Relaxed structures from a DFT study of an adlayer of CH3C on Ir(211)

They can include metastable forms and reference structures, such as a clean host or a free molecule. Learned potentials proposed many of the starting structures, and made any amorphous part.

A slab (C8H12Ir72), relaxed in rev-vdW-DF2 with the first 36 atoms held:
92
Lattice="10.5678 0 0 -2.1136 10.3543 0 0 0 25" pbc="T T F"
Ir 9.511 0.863 6
Ir 7.397 2.589 6
Ir 5.284 4.314 6
Ir 3.17 6.04 6
Ir 1.057 7.766 6
Ir -1.057 9.492 6
Ir 3.523 0 6.788
Ir 1.409 1.726 6.788
Ir -0.705 3.451 6.788
Ir 7.75 5.177 6.788
Ir 5.636 6.903 6.788
Ir 3.523 8.629 6.788
Ir 5.988 0.863 7.575
Ir 3.875 2.589 7.575
Ir 1.761 4.314 7.575
Ir -0.352 6.04 7.575
Ir 8.102 7.766 7.575
Ir 5.988 9.492 7.575
Ir 0 0 8.363
Ir 8.454 1.726 8.363
Ir 6.341 3.451 8.363
Ir 4.227 5.177 8.363
Ir 2.114 6.903 8.363
Ir 0 8.629 8.363
Ir 2.466 0.863 9.151
Ir 0.352 2.589 9.151
Ir 8.806 4.314 9.151
Ir 6.693 6.04 9.151
Ir 4.579 7.766 9.151
Ir 2.466 9.492 9.151
Ir 7.045 0 9.938
Ir 4.932 1.726 9.938
Ir 2.818 3.451 9.938
Ir 0.705 5.177 9.938
Ir -1.409 6.903 9.938
Ir 7.045 8.629 9.938
Ir 9.5 0.846 10.715
Ir 7.382 2.57 10.717
Ir 5.27 4.301 10.715
Ir 3.157 6.023 10.718
Ir 1.043 7.749 10.719
Ir -1.07 9.475 10.718
Ir 1.401 1.706 11.464
Ir 9.849 3.436 11.468
Ir 7.737 5.16 11.468
Ir 5.619 6.891 11.464
Ir 3.517 8.62 11.464
Ir 1.401 10.347 11.464
Ir -0.341 6.054 12.249
Ir 5.975 0.846 12.277
Ir 3.89 2.604 12.263
Ir 1.748 4.293 12.251
Ir 8.084 7.749 12.251
Ir 6.001 9.509 12.263
Ir 10.555 0.001 13.127
Ir 8.465 1.728 13.114
Ir 6.341 3.463 13.114
Ir 4.231 5.165 13.127
Ir 2.118 6.904 13.145
Ir 0 8.633 13.145
Ir 2.414 0.802 13.843
Ir 0.327 2.557 13.763
Ir 6.667 6.009 13.763
Ir 4.53 7.702 13.843
Ir 2.423 9.439 13.755
Ir 8.768 4.267 13.858
Ir 2.751 3.447 14.563
Ir 0.725 5.113 14.565
Ir 9.091 6.91 14.564
Ir 7.054 8.562 14.563
Ir 7.016 0.02 14.654
Ir 4.958 1.701 14.654
C 3.137 1.74 15.539
C -1.041 5.197 15.532
C 5.305 8.599 15.54
C 6.339 1.292 15.933
C 2.741 1.317 16.918
C 9.22 4.822 16.948
C 4.97 8.126 16.918
H 1.646 1.349 17.035
H 5.218 7.058 17.034
H 3.08 0.286 17.116
H 9.536 3.784 17.15
H 8.138 4.906 17.145
H 3.893 8.255 17.119
C 6.749 1.79 17.263
H 7.841 1.735 17.395
H 6.402 2.82 17.439
H -0.815 5.487 17.647
H 3.193 1.986 17.67
H 5.538 8.7 17.67
H 6.287 1.14 18.029

A slab (C8H12Ir72), relaxed in rev-vdW-DF2 with the first 36 atoms held:
92
Lattice="10.5678 0 0 -2.1136 10.3543 0 0 0 25" pbc="T T F"
Ir 9.511 0.863 6
Ir 7.397 2.589 6
Ir 5.284 4.314 6
Ir 3.17 6.04 6
Ir 1.057 7.766 6
Ir -1.057 9.492 6
Ir 3.523 0 6.788
Ir 1.409 1.726 6.788
Ir -0.705 3.451 6.788
Ir 7.75 5.177 6.788
Ir 5.636 6.903 6.788
Ir 3.523 8.629 6.788
Ir 5.988 0.863 7.575
Ir 3.875 2.589 7.575
Ir 1.761 4.314 7.575
Ir -0.352 6.04 7.575
Ir 8.102 7.766 7.575
Ir 5.988 9.492 7.575
Ir 0 0 8.363
Ir 8.454 1.726 8.363
Ir 6.341 3.451 8.363
Ir 4.227 5.177 8.363
Ir 2.114 6.903 8.363
Ir 0 8.629 8.363
Ir 2.466 0.863 9.151
Ir 0.352 2.589 9.151
Ir 8.806 4.314 9.151
Ir 6.693 6.04 9.151
Ir 4.579 7.766 9.151
Ir 2.466 9.492 9.151
Ir 7.045 0 9.938
Ir 4.932 1.726 9.938
Ir 2.818 3.451 9.938
Ir 0.705 5.177 9.938
Ir -1.409 6.903 9.938
Ir 7.045 8.629 9.938
Ir 9.497 0.846 10.719
Ir 7.384 2.572 10.717
Ir 5.273 4.298 10.715
Ir 3.155 6.021 10.719
Ir 1.043 7.752 10.715
Ir -1.07 9.475 10.717
Ir 1.403 1.717 11.464
Ir 9.856 3.444 11.464
Ir 7.741 5.158 11.464
Ir 5.622 6.887 11.469
Ir 3.51 8.611 11.468
Ir 1.392 10.342 11.464
Ir 5.969 0.846 12.25
Ir 8.089 7.744 12.25
Ir 6 9.505 12.249
Ir 3.888 2.606 12.262
Ir 1.747 4.297 12.278
Ir -0.337 6.056 12.262
Ir 0.004 0 13.144
Ir 8.454 1.73 13.144
Ir 6.329 3.453 13.127
Ir 4.237 5.179 13.118
Ir 2.113 6.913 13.118
Ir 0.004 8.617 13.127
Ir 2.417 0.8 13.843
Ir 0.308 2.534 13.755
Ir 8.755 4.254 13.843
Ir 6.668 6.008 13.763
Ir 2.44 9.461 13.763
Ir 4.542 7.719 13.862
Ir 6.979 0.009 14.564
Ir 4.94 1.659 14.562
Ir 9.092 6.898 14.562
Ir 7.067 8.565 14.564
Ir 2.786 3.469 14.653
Ir 0.728 5.149 14.653
C 3.193 1.692 15.541
C 9.474 5.192 15.54
C 5.304 8.652 15.534
C 2.075 4.699 15.956
C 2.858 1.214 16.917
C 9.073 4.769 16.917
H 3.106 0.146 17.028
H 7.976 4.798 17.028
C 5.008 8.289 16.955
H 1.781 1.342 17.119
H 9.414 3.739 17.119
H 3.162 6.039 17.14
H 5.319 7.252 17.163
H 3.929 8.389 17.164
C 2.474 5.188 17.29
H 5.553 8.955 17.644
H 3.428 1.783 17.672
H -1.052 5.44 17.672
H 3.015 4.42 17.866
H 1.612 5.555 17.869

A slab (C8H12Ir72), relaxed in rev-vdW-DF2 with the first 36 atoms held:
92
Lattice="10.5678 0 0 -2.1136 10.3543 0 0 0 25" pbc="T T F"
Ir 9.511 0.863 6
Ir 7.397 2.589 6
Ir 5.284 4.314 6
Ir 3.17 6.04 6
Ir 1.057 7.766 6
Ir -1.057 9.492 6
Ir 3.523 0 6.788
Ir 1.409 1.726 6.788
Ir -0.705 3.451 6.788
Ir 7.75 5.177 6.788
Ir 5.636 6.903 6.788
Ir 3.523 8.629 6.788
Ir 5.988 0.863 7.575
Ir 3.875 2.589 7.575
Ir 1.761 4.314 7.575
Ir -0.352 6.04 7.575
Ir 8.102 7.766 7.575
Ir 5.988 9.492 7.575
Ir 0 0 8.363
Ir 8.454 1.726 8.363
Ir 6.341 3.451 8.363
Ir 4.227 5.177 8.363
Ir 2.114 6.903 8.363
Ir 0 8.629 8.363
Ir 2.466 0.863 9.151
Ir 0.352 2.589 9.151
Ir 8.806 4.314 9.151
Ir 6.693 6.04 9.151
Ir 4.579 7.766 9.151
Ir 2.466 9.492 9.151
Ir 7.045 0 9.938
Ir 4.932 1.726 9.938
Ir 2.818 3.451 9.938
Ir 0.705 5.177 9.938
Ir -1.409 6.903 9.938
Ir 7.045 8.629 9.938
Ir 9.496 0.848 10.713
Ir 7.384 2.572 10.716
Ir 5.273 4.296 10.713
Ir 3.156 6.018 10.717
Ir 1.044 7.75 10.714
Ir -1.075 9.473 10.718
Ir 1.402 1.717 11.477
Ir 9.845 3.44 11.46
Ir 7.742 5.157 11.459
Ir 5.629 6.894 11.476
Ir 3.509 8.608 11.471
Ir 1.391 10.337 11.471
Ir 5.977 0.848 12.254
Ir 3.888 2.604 12.258
Ir 1.758 4.304 12.267
Ir -0.338 6.058 12.264
Ir 8.093 7.761 12.268
Ir 6.002 9.507 12.258
Ir 0.001 0.02 13.133
Ir 8.453 1.721 13.123
Ir 6.337 3.448 13.123
Ir 4.247 5.182 13.131
Ir 2.112 6.904 13.113
Ir 0.001 8.628 13.115
Ir 0.286 2.568 13.765
Ir 8.81 4.318 13.791
Ir 6.685 5.97 13.764
Ir 4.54 7.716 13.848
Ir 2.44 9.46 13.765
Ir 2.426 0.816 13.851
Ir 4.944 1.665 14.563
Ir 0.677 5.132 14.592
Ir 9.117 6.866 14.592
Ir 4.869 10.352 14.564
Ir 2.768 3.479 14.656
Ir 7.078 8.583 14.658
C 3.199 1.707 15.546
C 5.253 8.648 15.545
C 1.956 4.657 15.954
C 8.385 8.011 15.959
C 2.886 1.255 16.937
C 4.86 8.238 16.929
H 3.764 8.262 17.042
H 3.149 0.192 17.066
H 5.213 7.215 17.143
H 1.81 1.382 17.151
H -1.217 9.271 17.334
C 2.21 5.049 17.358
C 8.741 8.35 17.354
H 3.289 5.053 17.58
H 1.779 6.035 17.592
H 3.459 1.845 17.672
H 5.298 8.923 17.675
H -1.233 7.558 17.835
H 1.736 4.304 18.023
H 7.844 8.561 17.958

A slab (C10H15Ir72), relaxed in rev-vdW-DF2 with the first 36 atoms held:
97
Lattice="10.5678 0 0 -2.1136 10.3543 0 0 0 25" pbc="T T F"
Ir 9.511 0.863 6
Ir 7.397 2.589 6
Ir 5.284 4.314 6
Ir 3.17 6.04 6
Ir 1.057 7.766 6
Ir -1.057 9.492 6
Ir 3.523 0 6.788
Ir 1.409 1.726 6.788
Ir -0.705 3.451 6.788
Ir 7.75 5.177 6.788
Ir 5.636 6.903 6.788
Ir 3.523 8.629 6.788
Ir 5.988 0.863 7.575
Ir 3.875 2.589 7.575
Ir 1.761 4.314 7.575
Ir -0.352 6.04 7.575
Ir 8.102 7.766 7.575
Ir 5.988 9.492 7.575
Ir 0 0 8.363
Ir 8.454 1.726 8.363
Ir 6.341 3.451 8.363
Ir 4.227 5.177 8.363
Ir 2.114 6.903 8.363
Ir 0 8.629 8.363
Ir 2.466 0.863 9.151
Ir 0.352 2.589 9.151
Ir 8.806 4.314 9.151
Ir 6.693 6.04 9.151
Ir 4.579 7.766 9.151
Ir 2.466 9.492 9.151
Ir 7.045 0 9.938
Ir 4.932 1.726 9.938
Ir 2.818 3.451 9.938
Ir 0.705 5.177 9.938
Ir -1.409 6.903 9.938
Ir 7.045 8.629 9.938
Ir 9.496 0.848 10.713
Ir 7.384 2.572 10.717
Ir 5.272 4.296 10.712
Ir 3.154 6.021 10.716
Ir 1.044 7.75 10.71
Ir -1.073 9.472 10.716
Ir 1.402 1.717 11.469
Ir 9.853 3.447 11.465
Ir 7.747 5.166 11.465
Ir 5.63 6.895 11.469
Ir 3.512 8.61 11.47
Ir 1.393 10.34 11.47
Ir 5.974 0.846 12.252
Ir 3.887 2.606 12.259
Ir 1.747 4.302 12.281
Ir -0.338 6.058 12.274
Ir 8.093 7.749 12.281
Ir 6.003 9.506 12.26
Ir 0.006 0.015 13.118
Ir 8.459 1.721 13.131
Ir 6.335 3.455 13.131
Ir 4.24 5.185 13.118
Ir 2.103 6.913 13.103
Ir 0.012 8.62 13.103
Ir 0.31 2.539 13.757
Ir 8.755 4.251 13.839
Ir 6.653 5.989 13.757
Ir 2.443 9.463 13.764
Ir 2.426 0.81 13.854
Ir 4.535 7.716 13.853
Ir 6.98 0.005 14.564
Ir 4.949 1.663 14.563
Ir 2.794 3.474 14.65
Ir 0.733 5.151 14.659
Ir 9.128 6.925 14.658
Ir 7.073 8.609 14.651
C 3.204 1.703 15.546
C 5.255 8.657 15.546
C 9.494 5.157 15.55
C 2.106 4.728 15.942
C 8.438 8.188 15.941
C 2.893 1.253 16.939
C 9.098 4.67 16.908
C 4.878 8.26 16.938
H 9.386 3.614 17.041
H 8.006 4.747 17.045
H 3.154 0.191 17.071
H 3.783 8.289 17.067
H 1.817 1.379 17.153
H 5.23 7.238 17.156
C 2.497 5.192 17.291
C -1.745 8.661 17.289
H 3.592 5.189 17.414
H -0.657 8.592 17.448
H 2.102 6.196 17.512
H 8.484 9.693 17.473
H 3.466 1.845 17.672
H -0.974 5.271 17.69
H 5.331 8.949 17.671
H 2.077 4.488 18.033
H 8.333 8.007 18.034

A slab (C10H15Ir72), relaxed in rev-vdW-DF2 with the first 36 atoms held:
97
Lattice="10.5678 0 0 -2.1136 10.3543 0 0 0 25" pbc="T T F"
Ir 9.511 0.863 6
Ir 7.397 2.589 6
Ir 5.284 4.314 6
Ir 3.17 6.04 6
Ir 1.057 7.766 6
Ir -1.057 9.492 6
Ir 3.523 0 6.788
Ir 1.409 1.726 6.788
Ir -0.705 3.451 6.788
Ir 7.75 5.177 6.788
Ir 5.636 6.903 6.788
Ir 3.523 8.629 6.788
Ir 5.988 0.863 7.575
Ir 3.875 2.589 7.575
Ir 1.761 4.314 7.575
Ir -0.352 6.04 7.575
Ir 8.102 7.766 7.575
Ir 5.988 9.492 7.575
Ir 0 0 8.363
Ir 8.454 1.726 8.363
Ir 6.341 3.451 8.363
Ir 4.227 5.177 8.363
Ir 2.114 6.903 8.363
Ir 0 8.629 8.363
Ir 2.466 0.863 9.151
Ir 0.352 2.589 9.151
Ir 8.806 4.314 9.151
Ir 6.693 6.04 9.151
Ir 4.579 7.766 9.151
Ir 2.466 9.492 9.151
Ir 7.045 0 9.938
Ir 4.932 1.726 9.938
Ir 2.818 3.451 9.938
Ir 0.705 5.177 9.938
Ir -1.409 6.903 9.938
Ir 7.045 8.629 9.938
Ir 9.498 0.847 10.71
Ir 7.382 2.569 10.716
Ir 5.268 4.299 10.713
Ir 3.157 6.024 10.717
Ir 1.045 7.748 10.713
Ir -1.073 9.472 10.716
Ir 1.398 1.707 11.47
Ir 9.847 3.437 11.47
Ir 7.743 5.169 11.469
Ir 5.626 6.898 11.465
Ir 3.52 8.617 11.465
Ir 1.402 10.346 11.469
Ir 5.979 0.846 12.281
Ir 3.889 2.603 12.26
Ir 1.747 4.297 12.252
Ir -0.341 6.057 12.26
Ir 8.087 7.753 12.281
Ir 6.003 9.509 12.274
Ir 10.557 0.01 13.103
Ir 8.466 1.717 13.103
Ir 6.346 3.466 13.118
Ir 4.231 5.172 13.131
Ir 2.108 6.906 13.131
Ir 0.013 8.637 13.118
Ir 0.329 2.56 13.764
Ir 6.651 5.99 13.758
Ir 4.528 7.702 13.839
Ir 2.426 9.44 13.758
Ir 2.422 0.813 13.853
Ir 8.767 4.261 13.853
Ir 2.753 3.456 14.563
Ir 0.722 5.114 14.563
Ir 7.014 0.022 14.659
Ir 4.959 1.706 14.651
Ir 9.134 6.925 14.651
Ir 7.073 8.602 14.659
C 3.141 1.754 15.546
C -1.023 5.154 15.546
C 5.267 8.608 15.551
C 6.323 1.282 15.943
C 8.445 8.177 15.943
C 2.762 1.357 16.938
C 9.232 4.703 16.938
C 4.87 8.122 16.908
H 5.161 7.067 17.043
H 3.778 8.196 17.043
H 1.668 1.392 17.067
H 9.486 3.639 17.067
H 3.108 0.331 17.154
H 8.158 4.836 17.154
C 6.702 1.754 17.293
C -1.736 8.642 17.293
H 6.424 2.809 17.445
H -0.646 8.588 17.442
H 7.778 1.621 17.486
H 8.479 9.666 17.49
H 3.221 2.041 17.672
H -0.758 5.29 17.672
H 5.363 8.725 17.691
H 6.147 1.151 18.035
H 8.359 7.972 18.035

A slab (C10H15Ir72), relaxed in rev-vdW-DF2 with the first 36 atoms held:
97
Lattice="10.5678 0 0 -2.1136 10.3543 0 0 0 25" pbc="T T F"
Ir 9.511 0.863 6
Ir 7.397 2.589 6
Ir 5.284 4.314 6
Ir 3.17 6.04 6
Ir 1.057 7.766 6
Ir -1.057 9.492 6
Ir 3.523 0 6.788
Ir 1.409 1.726 6.788
Ir -0.705 3.451 6.788
Ir 7.75 5.177 6.788
Ir 5.636 6.903 6.788
Ir 3.523 8.629 6.788
Ir 5.988 0.863 7.575
Ir 3.875 2.589 7.575
Ir 1.761 4.314 7.575
Ir -0.352 6.04 7.575
Ir 8.102 7.766 7.575
Ir 5.988 9.492 7.575
Ir 0 0 8.363
Ir 8.454 1.726 8.363
Ir 6.341 3.451 8.363
Ir 4.227 5.177 8.363
Ir 2.114 6.903 8.363
Ir 0 8.629 8.363
Ir 2.466 0.863 9.151
Ir 0.352 2.589 9.151
Ir 8.806 4.314 9.151
Ir 6.693 6.04 9.151
Ir 4.579 7.766 9.151
Ir 2.466 9.492 9.151
Ir 7.045 0 9.938
Ir 4.932 1.726 9.938
Ir 2.818 3.451 9.938
Ir 0.705 5.177 9.938
Ir -1.409 6.903 9.938
Ir 7.045 8.629 9.938
Ir 9.496 0.848 10.712
Ir 7.384 2.572 10.717
Ir 5.272 4.296 10.712
Ir 3.154 6.021 10.716
Ir 1.044 7.75 10.71
Ir -1.073 9.472 10.716
Ir 1.402 1.718 11.469
Ir 9.853 3.447 11.466
Ir 7.747 5.166 11.465
Ir 5.63 6.895 11.468
Ir 3.512 8.61 11.47
Ir 1.393 10.34 11.47
Ir 5.974 0.846 12.252
Ir 3.886 2.606 12.26
Ir 1.747 4.302 12.281
Ir -0.338 6.058 12.274
Ir 8.092 7.749 12.281
Ir 6.003 9.506 12.26
Ir 0.005 0.015 13.118
Ir 8.459 1.721 13.131
Ir 6.335 3.455 13.131
Ir 4.24 5.185 13.118
Ir 2.103 6.913 13.103
Ir 0.012 8.62 13.103
Ir 0.31 2.539 13.758
Ir 8.755 4.251 13.839
Ir 6.653 5.989 13.757
Ir 2.443 9.463 13.764
Ir 2.426 0.81 13.854
Ir 4.535 7.716 13.853
Ir 6.98 0.004 14.563
Ir 4.95 1.663 14.563
Ir 2.794 3.474 14.651
Ir 0.733 5.151 14.658
Ir 9.127 6.926 14.659
Ir 7.072 8.609 14.65
C 3.205 1.703 15.546
C 5.254 8.657 15.546
C 9.495 5.157 15.55
C 2.106 4.726 15.943
C 8.439 8.187 15.942
C 2.893 1.254 16.939
C 9.097 4.672 16.908
C 4.874 8.26 16.938
H 9.388 3.617 17.045
H 8.005 4.745 17.042
H 3.138 0.187 17.067
H 3.78 8.3 17.067
H 1.821 1.397 17.158
H 5.215 7.232 17.153
C 2.491 5.193 17.293
C -1.75 8.667 17.288
H -1.955 9.744 17.401
H 3.575 5.097 17.463
H 2.177 6.234 17.468
H -0.692 8.464 17.517
H 3.479 1.835 17.671
H -0.98 5.277 17.69
H 5.336 8.941 17.672
H 1.976 4.556 18.035
H 8.198 8.132 18.032

A slab (C10H15Ir72), relaxed in rev-vdW-DF2 with the first 36 atoms held:
97
Lattice="10.5678 0 0 -2.1136 10.3543 0 0 0 25" pbc="T T F"
Ir 9.511 0.863 6
Ir 7.397 2.589 6
Ir 5.284 4.314 6
Ir 3.17 6.04 6
Ir 1.057 7.766 6
Ir -1.057 9.492 6
Ir 3.523 0 6.788
Ir 1.409 1.726 6.788
Ir -0.705 3.451 6.788
Ir 7.75 5.177 6.788
Ir 5.636 6.903 6.788
Ir 3.523 8.629 6.788
Ir 5.988 0.863 7.575
Ir 3.875 2.589 7.575
Ir 1.761 4.314 7.575
Ir -0.352 6.04 7.575
Ir 8.102 7.766 7.575
Ir 5.988 9.492 7.575
Ir 0 0 8.363
Ir 8.454 1.726 8.363
Ir 6.341 3.451 8.363
Ir 4.227 5.177 8.363
Ir 2.114 6.903 8.363
Ir 0 8.629 8.363
Ir 2.466 0.863 9.151
Ir 0.352 2.589 9.151
Ir 8.806 4.314 9.151
Ir 6.693 6.04 9.151
Ir 4.579 7.766 9.151
Ir 2.466 9.492 9.151
Ir 7.045 0 9.938
Ir 4.932 1.726 9.938
Ir 2.818 3.451 9.938
Ir 0.705 5.177 9.938
Ir -1.409 6.903 9.938
Ir 7.045 8.629 9.938
Ir 9.498 0.847 10.71
Ir 7.382 2.569 10.716
Ir 5.268 4.299 10.713
Ir 3.157 6.024 10.717
Ir 1.045 7.747 10.713
Ir -1.073 9.472 10.716
Ir 1.398 1.707 11.47
Ir 9.847 3.437 11.47
Ir 7.743 5.169 11.469
Ir 5.626 6.898 11.466
Ir 3.52 8.617 11.466
Ir 1.402 10.346 11.468
Ir 5.979 0.846 12.281
Ir 3.889 2.603 12.26
Ir 1.747 4.297 12.252
Ir -0.34 6.057 12.259
Ir 8.087 7.753 12.281
Ir 6.003 9.509 12.274
Ir 10.557 0.01 13.103
Ir 8.466 1.718 13.103
Ir 6.346 3.466 13.118
Ir 4.231 5.172 13.132
Ir 2.108 6.906 13.131
Ir 0.013 8.637 13.118
Ir 0.329 2.56 13.764
Ir 6.651 5.99 13.758
Ir 4.528 7.702 13.839
Ir 2.426 9.44 13.757
Ir 2.421 0.813 13.852
Ir 8.767 4.261 13.854
Ir 2.753 3.455 14.564
Ir 0.723 5.114 14.563
Ir 7.014 0.023 14.659
Ir 4.958 1.706 14.651
Ir 9.134 6.925 14.651
Ir 7.074 8.602 14.659
C 3.14 1.753 15.546
C -1.022 5.154 15.546
C 5.267 8.608 15.551
C 6.324 1.281 15.943
C 8.441 8.172 15.946
C 2.76 1.352 16.937
C 9.236 4.704 16.939
C 4.87 8.123 16.909
H 5.162 7.069 17.045
H 3.778 8.196 17.043
H 1.666 1.386 17.065
H 9.479 3.636 17.065
H 3.106 0.326 17.15
H 8.164 4.848 17.162
C 6.701 1.757 17.292
C -1.746 8.629 17.3
H 6.494 2.832 17.409
H -0.654 8.599 17.444
H 7.759 1.555 17.52
H 8.447 9.643 17.512
H 3.217 2.035 17.673
H -0.743 5.282 17.671
H 5.361 8.729 17.691
H 6.082 1.218 18.033
H 8.37 7.938 18.035

A slab (C12H18Ir72), relaxed in rev-vdW-DF2 with the first 36 atoms held:
102
Lattice="10.5678 0 0 -2.1136 10.3543 0 0 0 25" pbc="T T F"
Ir 9.511 0.863 6
Ir 7.397 2.589 6
Ir 5.284 4.314 6
Ir 3.17 6.04 6
Ir 1.057 7.766 6
Ir -1.057 9.492 6
Ir 3.523 0 6.788
Ir 1.409 1.726 6.788
Ir -0.705 3.451 6.788
Ir 7.75 5.177 6.788
Ir 5.636 6.903 6.788
Ir 3.523 8.629 6.788
Ir 5.988 0.863 7.575
Ir 3.875 2.589 7.575
Ir 1.761 4.314 7.575
Ir -0.352 6.04 7.575
Ir 8.102 7.766 7.575
Ir 5.988 9.492 7.575
Ir 0 0 8.363
Ir 8.454 1.726 8.363
Ir 6.341 3.451 8.363
Ir 4.227 5.177 8.363
Ir 2.114 6.903 8.363
Ir 0 8.629 8.363
Ir 2.466 0.863 9.151
Ir 0.352 2.589 9.151
Ir 8.806 4.314 9.151
Ir 6.693 6.04 9.151
Ir 4.579 7.766 9.151
Ir 2.466 9.492 9.151
Ir 7.045 0 9.938
Ir 4.932 1.726 9.938
Ir 2.818 3.451 9.938
Ir 0.705 5.177 9.938
Ir -1.409 6.903 9.938
Ir 7.045 8.629 9.938
Ir 9.497 0.846 10.707
Ir 7.382 2.569 10.716
Ir 5.27 4.297 10.707
Ir 3.155 6.021 10.716
Ir 1.043 7.749 10.707
Ir -1.073 9.472 10.716
Ir 1.404 1.715 11.469
Ir 9.854 3.445 11.469
Ir 7.745 5.167 11.469
Ir 5.627 6.896 11.469
Ir 3.518 8.618 11.47
Ir 1.4 10.348 11.469
Ir 5.978 0.851 12.283
Ir 3.888 2.605 12.269
Ir 1.751 4.302 12.283
Ir -0.339 6.056 12.269
Ir 8.092 7.753 12.283
Ir 6.002 9.508 12.268
Ir 10.563 0.014 13.108
Ir 8.469 1.724 13.108
Ir 6.336 3.466 13.108
Ir 4.242 5.175 13.108
Ir 2.109 6.917 13.108
Ir 0.015 8.627 13.108
Ir 2.422 0.809 13.848
Ir 0.312 2.539 13.758
Ir 8.763 4.261 13.849
Ir 6.653 5.99 13.759
Ir 4.536 7.712 13.849
Ir 2.425 9.442 13.758
Ir 7.018 0.026 14.654
Ir 4.961 1.704 14.654
Ir 2.791 3.476 14.653
Ir 0.736 5.156 14.655
Ir 9.132 6.928 14.654
Ir 7.075 8.607 14.654
C 3.159 1.712 15.557
C 9.502 5.165 15.557
C 5.274 8.617 15.557
C 6.321 1.27 15.949
C 2.096 4.725 15.947
C 8.43 8.166 15.952
C 2.781 1.249 16.928
C 9.126 4.703 16.929
C 4.897 8.159 16.93
H 3.069 0.194 17.074
H 1.692 1.335 17.079
H 9.414 3.648 17.076
H 8.037 4.791 17.084
H 5.207 7.112 17.088
H 3.805 8.222 17.074
C 6.681 1.716 17.313
C 2.467 5.17 17.309
C 8.783 8.603 17.321
H 3.561 5.169 17.445
H 7.751 1.565 17.526
H 6.416 2.773 17.475
H 2.066 6.168 17.542
H -0.714 8.456 17.536
H 8.512 9.657 17.493
H 3.29 1.86 17.695
H -0.93 5.314 17.694
H 5.387 8.787 17.694
H 6.102 1.112 18.036
H 2.042 4.452 18.035
H 8.206 7.989 18.037

A slab (C12H18Ir72), relaxed in rev-vdW-DF2 with the first 36 atoms held:
102
Lattice="10.5678 0 0 -2.1136 10.3543 0 0 0 25" pbc="T T F"
Ir 9.511 0.863 6
Ir 7.397 2.589 6
Ir 5.284 4.314 6
Ir 3.17 6.04 6
Ir 1.057 7.766 6
Ir -1.057 9.492 6
Ir 3.523 0 6.788
Ir 1.409 1.726 6.788
Ir -0.705 3.451 6.788
Ir 7.75 5.177 6.788
Ir 5.636 6.903 6.788
Ir 3.523 8.629 6.788
Ir 5.988 0.863 7.575
Ir 3.875 2.589 7.575
Ir 1.761 4.314 7.575
Ir -0.352 6.04 7.575
Ir 8.102 7.766 7.575
Ir 5.988 9.492 7.575
Ir 0 0 8.363
Ir 8.454 1.726 8.363
Ir 6.341 3.451 8.363
Ir 4.227 5.177 8.363
Ir 2.114 6.903 8.363
Ir 0 8.629 8.363
Ir 2.466 0.863 9.151
Ir 0.352 2.589 9.151
Ir 8.806 4.314 9.151
Ir 6.693 6.04 9.151
Ir 4.579 7.766 9.151
Ir 2.466 9.492 9.151
Ir 7.045 0 9.938
Ir 4.932 1.726 9.938
Ir 2.818 3.451 9.938
Ir 0.705 5.177 9.938
Ir -1.409 6.903 9.938
Ir 7.045 8.629 9.938
Ir 9.497 0.846 10.707
Ir 7.382 2.569 10.716
Ir 5.27 4.297 10.707
Ir 3.155 6.021 10.716
Ir 1.043 7.749 10.707
Ir -1.073 9.472 10.716
Ir 1.405 1.715 11.469
Ir 9.854 3.445 11.469
Ir 7.745 5.167 11.469
Ir 5.627 6.896 11.469
Ir 3.518 8.618 11.469
Ir 1.4 10.348 11.469
Ir 5.978 0.85 12.283
Ir 3.888 2.605 12.269
Ir 1.751 4.302 12.283
Ir -0.339 6.056 12.269
Ir 8.092 7.753 12.283
Ir 6.002 9.508 12.269
Ir 10.563 0.014 13.108
Ir 8.469 1.724 13.108
Ir 6.336 3.466 13.108
Ir 4.242 5.175 13.108
Ir 2.109 6.917 13.108
Ir 0.015 8.627 13.108
Ir 2.422 0.809 13.848
Ir 0.312 2.539 13.759
Ir 8.763 4.261 13.849
Ir 6.653 5.991 13.759
Ir 4.535 7.712 13.848
Ir 2.425 9.442 13.759
Ir 7.018 0.025 14.654
Ir 4.962 1.704 14.654
Ir 2.791 3.477 14.654
Ir 0.735 5.156 14.654
Ir 9.132 6.928 14.654
Ir 7.075 8.607 14.654
C 3.16 1.713 15.557
C 9.501 5.165 15.557
C 5.274 8.616 15.557
C 6.32 1.269 15.95
C 8.433 8.171 15.95
C 2.092 4.718 15.95
C 2.783 1.251 16.929
C 9.124 4.703 16.929
C 4.896 8.153 16.928
H 3.079 0.199 17.079
H 1.693 1.33 17.078
H 9.419 3.651 17.079
H 8.033 4.781 17.078
H 5.187 7.1 17.076
H 3.806 8.236 17.079
C 6.681 1.711 17.315
C 2.45 5.159 17.317
C 8.794 8.613 17.315
H 7.762 1.607 17.505
H 6.371 2.751 17.502
H 3.525 5.027 17.522
H 2.166 6.209 17.492
H -0.694 8.509 17.506
H 8.482 9.652 17.503
H 3.285 1.868 17.694
H -0.942 5.32 17.695
H 5.402 8.767 17.695
H 6.149 1.066 18.037
H 1.889 4.536 18.037
H 8.262 7.966 18.037
